Relaxed surfaces of KMo2Ta2N16Si8 (Amm2)

Miller indices refer to the conventional cell with roughly a = 12.1 Å, b = 5.8 Å, c = 10.1 Å. A slab's termination, or an adsorbate's site, needn't be the most stable one. Unless it was free, the lattice is the bulk crystal's, which may come from another functional.

A (100) slab with H2O added as an adsorbate (2 H, 2 K, 4 Mo, 32 N, 1 O, 16 Si and 4 Ta atoms), relaxed in RPBE with the first 41 atoms held:
61
Lattice="5.9049 0 0 -0.0011 10.2282 0 0 0 27.9675" pbc="T T F"
K 0.002 10.219 6.856
N 1.464 0.843 9.179
N 4.438 0.844 9.164
N 2.952 3.404 9.163
N 5.902 3.4 9.184
N 1.475 5.97 9.173
N 4.426 5.969 9.188
N -0.001 8.54 9.173
N 2.949 8.532 9.2
Si 2.953 1.714 9.736
Si 1.478 4.264 9.722
Si 4.423 4.261 9.723
Si 0 6.811 9.736
Si 2.948 6.811 9.737
Si 5.901 1.719 9.773
Si 1.481 9.369 9.786
Si 4.42 9.372 9.785
N 2.958 1.696 11.46
N 5.9 1.691 11.487
N 1.481 4.262 11.451
N 4.424 4.256 11.458
N 0.005 6.835 11.463
N 2.947 6.826 11.471
N 1.468 9.377 11.5
N 4.436 9.384 11.492
Ta 1.481 2.558 12.727
Mo 4.428 2.557 12.727
Ta 0.003 5.118 12.713
Mo 2.953 5.115 12.711
Mo 1.475 7.671 12.74
Ta 4.433 7.672 12.74
Mo 0.001 0.001 12.756
Ta 2.956 0.004 12.755
N 2.958 1.721 14.004
N 5.9 1.712 13.997
N 1.484 4.27 13.975
N 4.421 4.263 13.968
N 0.005 6.81 14.008
N 2.947 6.805 13.981
N 1.471 9.37 14.01
N 4.433 9.376 14.016
Si 2.953 1.697 15.729
Si 5.901 1.686 15.722
Si 1.479 4.268 15.679
Si 4.423 4.266 15.678
Si 0 6.827 15.733
Si 2.949 6.83 15.701
Si 1.471 9.371 15.744
Si 4.43 9.374 15.745
N 1.474 0.855 16.282
N 4.428 0.857 16.297
N 2.952 3.424 16.291
N 5.903 3.419 16.279
N 1.485 5.957 16.301
N 4.416 5.956 16.286
N -0.001 8.518 16.303
N 2.95 8.514 16.282
H 0.01 3.609 18.129
K 2.943 4.967 18.744
O 0.022 3.749 19.127
H 0.019 2.838 19.464

A (100) slab with H2O added as an adsorbate (2 H, 2 K, 4 Mo, 32 N, 1 O, 16 Si and 4 Ta atoms), relaxed in RPBE with the first 41 atoms held:
61
Lattice="5.9049 0 0 -0.0011 10.2282 0 0 0 27.9675" pbc="T T F"
K 0.002 10.219 6.856
N 1.464 0.843 9.179
N 4.438 0.844 9.164
N 2.952 3.404 9.163
N 5.902 3.4 9.184
N 1.475 5.97 9.173
N 4.426 5.969 9.188
N -0.001 8.54 9.173
N 2.949 8.532 9.2
Si 2.953 1.714 9.736
Si 1.478 4.264 9.722
Si 4.423 4.261 9.723
Si 0 6.811 9.736
Si 2.948 6.811 9.737
Si 5.901 1.719 9.773
Si 1.481 9.369 9.786
Si 4.42 9.372 9.785
N 2.958 1.696 11.46
N 5.9 1.691 11.487
N 1.481 4.262 11.451
N 4.424 4.256 11.458
N 0.005 6.835 11.463
N 2.947 6.826 11.471
N 1.468 9.377 11.5
N 4.436 9.384 11.492
Ta 1.481 2.558 12.727
Mo 4.428 2.557 12.727
Ta 0.003 5.118 12.713
Mo 2.953 5.115 12.711
Mo 1.475 7.671 12.74
Ta 4.433 7.672 12.74
Mo 0.001 0.001 12.756
Ta 2.956 0.004 12.755
N 2.958 1.721 14.004
N 5.9 1.712 13.997
N 1.484 4.27 13.975
N 4.421 4.263 13.968
N 0.005 6.81 14.008
N 2.947 6.805 13.981
N 1.471 9.37 14.01
N 4.433 9.376 14.016
Si 2.953 1.696 15.729
Si 5.901 1.689 15.727
Si 1.478 4.265 15.679
Si 4.424 4.263 15.677
Si 0 6.832 15.725
Si 2.948 6.832 15.705
Si 1.471 9.374 15.745
Si 4.429 9.376 15.745
N 1.474 0.856 16.28
N 4.428 0.857 16.295
N 2.952 3.424 16.291
N 5.902 3.42 16.281
N 1.481 5.959 16.303
N 4.42 5.957 16.288
N -0.001 8.519 16.303
N 2.949 8.516 16.282
H 0.005 3.992 18.179
H 0.017 5.466 18.501
K 2.962 4.841 18.808
O 0.005 4.607 18.966

A (100) slab (2 K, 4 Mo, 32 N, 16 Si and 4 Ta atoms), relaxed in RPBE with the first 41 atoms held:
58
Lattice="5.9049 0 0 -0.0011 10.2282 0 0 0 27.9675" pbc="T T F"
K 0.002 10.219 6.856
N 1.464 0.843 9.179
N 4.438 0.844 9.164
N 2.952 3.404 9.163
N 5.902 3.4 9.184
N 1.475 5.97 9.173
N 4.426 5.969 9.188
N -0.001 8.54 9.173
N 2.949 8.532 9.2
Si 2.953 1.714 9.736
Si 1.478 4.264 9.722
Si 4.423 4.261 9.723
Si 0 6.811 9.736
Si 2.948 6.811 9.737
Si 5.901 1.719 9.773
Si 1.481 9.369 9.786
Si 4.42 9.372 9.785
N 2.958 1.696 11.46
N 5.9 1.691 11.487
N 1.481 4.262 11.451
N 4.424 4.256 11.458
N 0.005 6.835 11.463
N 2.947 6.826 11.471
N 1.468 9.377 11.5
N 4.436 9.384 11.492
Ta 1.481 2.558 12.727
Mo 4.428 2.557 12.727
Ta 0.003 5.118 12.713
Mo 2.953 5.115 12.711
Mo 1.475 7.671 12.74
Ta 4.433 7.672 12.74
Mo 0.001 0.001 12.756
Ta 2.956 0.004 12.755
N 2.958 1.721 14.004
N 5.9 1.712 13.997
N 1.484 4.27 13.975
N 4.421 4.263 13.968
N 0.005 6.81 14.008
N 2.947 6.805 13.981
N 1.471 9.37 14.01
N 4.433 9.376 14.016
Si 2.954 1.697 15.732
Si 5.902 1.696 15.73
Si 1.468 4.257 15.682
Si 4.434 4.255 15.681
Si 0 6.828 15.732
Si 2.949 6.833 15.696
Si 1.47 9.375 15.745
Si 4.43 9.378 15.745
N 1.475 0.855 16.28
N 4.428 0.856 16.295
N 2.952 3.426 16.293
N 5.903 3.418 16.269
N 1.485 5.958 16.302
N 4.417 5.956 16.287
N -0.001 8.518 16.304
N 2.95 8.514 16.283
K 2.954 5.101 18.614
